Relaxed surfaces of Nd2NiRh3Ge4 (P-4m2)

Miller indices refer to the conventional cell with roughly a = 4.2 Å, c = 10.5 Å. A slab's termination, or an adsorbate's site, needn't be the most stable one. Unless it was free, the lattice is the bulk crystal's, which may come from another functional.

A (001) slab (8 Ge, 4 Nd, 2 Ni and 6 Rh atoms), relaxed in r2SCAN with the first 10 atoms held:
20
Lattice="4.1482 0 0 0 4.1482 0 0 0 34.8706" pbc="T T F"
Nd 0 2.074 12.847
Ge 2.074 0 14.154
Rh 0 0 15.468
Rh 2.074 2.074 15.468
Ge 0 2.074 16.782
Nd 2.074 0 18.089
Ge 0 2.074 19.388
Ni 0 0 20.632
Rh 2.074 2.074 20.632
Ge 2.074 0 21.877
Nd 2.074 0 8.1
Ge 0 2.074 8.978
Ni 0 0 10.302
Rh 2.074 2.074 10.304
Ge 2.074 0 11.598
Nd 0 2.074 23.137
Ge 2.074 0 24.499
Rh 0 0 25.745
Rh 2.074 2.074 25.733
Ge 0 2.074 26.988

A (001) slab (8 Ge, 4 Nd, 2 Ni and 6 Rh atoms), relaxed in r2SCAN with the first 10 atoms held:
20
Lattice="4.1482 0 0 0 4.1482 0 0 0 34.8787" pbc="T T F"
Ge 2.074 0 12.855
Rh 0 0 14.169
Rh 2.074 2.074 14.169
Ge 0 2.074 15.483
Nd 2.074 0 16.79
Ge 0 2.074 18.089
Ni 0 0 19.333
Rh 2.074 2.074 19.333
Ge 2.074 0 20.577
Nd 0 2.074 21.877
Ge 0 2.074 7.866
Rh 2.074 2.074 9.007
Ni 0 0 9.058
Ge 2.074 0 10.245
Nd 0 2.074 11.612
Ge 2.074 0 23.128
Rh 0 0 24.51
Rh 2.074 2.074 24.501
Ge 0 2.074 25.9
Nd 2.074 0 26.764

A (103) slab (16 Ge, 8 Nd, 4 Ni and 12 Rh atoms), relaxed in r2SCAN with the first 20 atoms held:
40
Lattice="4.1482 0 0 0 16.1726 0 0 0 24.7926" pbc="T T F"
Rh 0 3.298 10.409
Rh 2.074 11.385 10.409
Ge 0 0.863 10.723
Ge 2.074 8.994 10.776
Nd 2.074 14.605 11.042
Nd 0 6.568 11.102
Ge 2.074 4.138 11.42
Ge 0 12.179 11.367
Rh 2.074 1.702 11.734
Ni 0 9.789 11.734
Rh 0 0.106 13.059
Rh 2.074 8.193 13.059
Ge 2.074 5.802 13.426
Ge 0 13.844 13.372
Nd 2.074 11.413 13.691
Nd 0 3.376 13.751
Ge 0 8.987 14.016
Ge 2.074 0.946 14.07
Ni 0 6.597 14.383
Rh 2.074 14.683 14.383
Ge 0 4.085 8.066
Rh 0 6.498 8.103
Ge 2.074 12.078 8.067
Rh 2.074 14.447 8.234
Ge 0 15.586 8.402
Nd 2.074 1.763 8.517
Ge 2.074 7.439 8.611
Nd 0 9.854 8.552
Rh 2.074 4.896 9.117
Ni 0 12.87 9.094
Rh 2.074 4.95 15.7
Rh 0 13.09 15.688
Nd 2.074 8.063 16.208
Ge 0 10.51 16.185
Nd 0 0.071 16.293
Ge 2.074 2.435 16.356
Ni 0 3.476 16.512
Ge 0 5.818 16.655
Rh 2.074 11.471 16.662
Ge 2.074 13.89 16.728

A (104) slab (20 Ge, 10 Nd, 5 Ni and 15 Rh atoms), relaxed in r2SCAN with the first 15 atoms held:
50
Lattice="4.1482 0 0 0 19.5449 0 0 0 26.5003" pbc="T T F"
Rh 2.074 0.968 12.144
Rh 2.074 10.741 12.144
Ge 2.074 3.424 12.164
Nd 0 5.875 12.177
Ge 2.074 8.323 12.184
Ni 0 8.98 13.24
Ge 0 11.398 13.201
Nd 2.074 13.846 13.207
Ge 0 16.297 13.221
Rh 0 18.753 13.24
Rh 2.074 7.219 14.337
Rh 2.074 16.992 14.337
Nd 0 2.354 14.37
Ge 2.074 4.801 14.376
Ge 2.074 19.447 14.356
Ge 2.074 15.265 7.765
Nd 0 13.087 8.063
Rh 2.074 17.602 8.187
Ge 0 18.702 8.526
Ge 0 3.796 8.866
Ni 0 15.899 8.886
Nd 2.074 1.466 8.971
Rh 0 6.187 9.209
Ge 2.074 7.08 9.79
Ge 2.074 11.725 9.871
Rh 2.074 4.471 9.991
Rh 2.074 14.18 9.986
Nd 0 9.43 10.134
Ge 0 0.259 11.019
Ni 0 12.457 11.043
Nd 2.074 17.385 10.972
Rh 0 2.714 11.105
Ge 0 14.907 11.061
Ni 0 5.446 15.384
Ge 0 7.87 15.42
Ge 0 12.836 15.413
Rh 0 15.279 15.446
Nd 2.074 10.282 15.482
Rh 2.074 3.646 16.511
Rh 2.074 13.491 16.472
Nd 0 18.32 16.451
Ge 2.074 15.94 16.59
Ge 2.074 1.079 16.836
Ni 0 2.09 17.117
Nd 2.074 6.658 17.445
Rh 0 11.644 17.524
Ge 0 4.394 17.555
Ge 0 9.079 17.785
Rh 2.074 9.933 18.439
Ge 2.074 12.326 18.574

A (102) slab (16 Ge, 8 Nd, 4 Ni and 12 Rh atoms), relaxed in r2SCAN with the first 13 atoms held:
40
Lattice="4.1482 0 0 0 13.2482 0 0 0 28.4564" pbc="T T F"
Rh 2.074 0.13 12.611
Rh 2.074 6.754 12.611
Nd 2.074 10.036 12.587
Ge 2.074 4.485 13.449
Ge 0 7.724 13.39
Ni 0 5.455 14.228
Rh 0 12.079 14.228
Nd 0 2.173 14.253
Ge 0 9.756 15.022
Ge 2.074 13.104 15.051
Rh 2.074 4.156 15.845
Nd 2.074 7.438 15.821
Rh 2.074 10.78 15.845
Rh 0 4.19 8.073
Nd 0 7.76 8.16
Ge 2.074 5.276 8.257
Ge 0 1.818 8.556
Rh 2.074 2.799 9.398
Nd 2.074 12.866 9.441
Rh 2.074 9.384 9.658
Ge 0 10.582 9.709
Ge 2.074 7.061 10.246
Nd 0 4.783 10.905
Rh 0 1.471 11.04
Ni 0 8.064 11.007
Ge 2.074 2.47 11.817
Ge 0 12.361 11.781
Ge 0 5.154 16.624
Ge 2.074 1.86 16.661
Ni 0 2.859 17.404
Rh 0 9.503 17.446
Nd 0 12.729 17.506
Ge 2.074 10.483 18.311
Ge 0 7.105 18.381
Rh 2.074 8.107 18.762
Rh 2.074 1.686 19.033
Nd 2.074 4.799 18.962
Ge 0 2.711 19.837
Ge 2.074 12.65 19.963
Ni 0 0.402 20.147
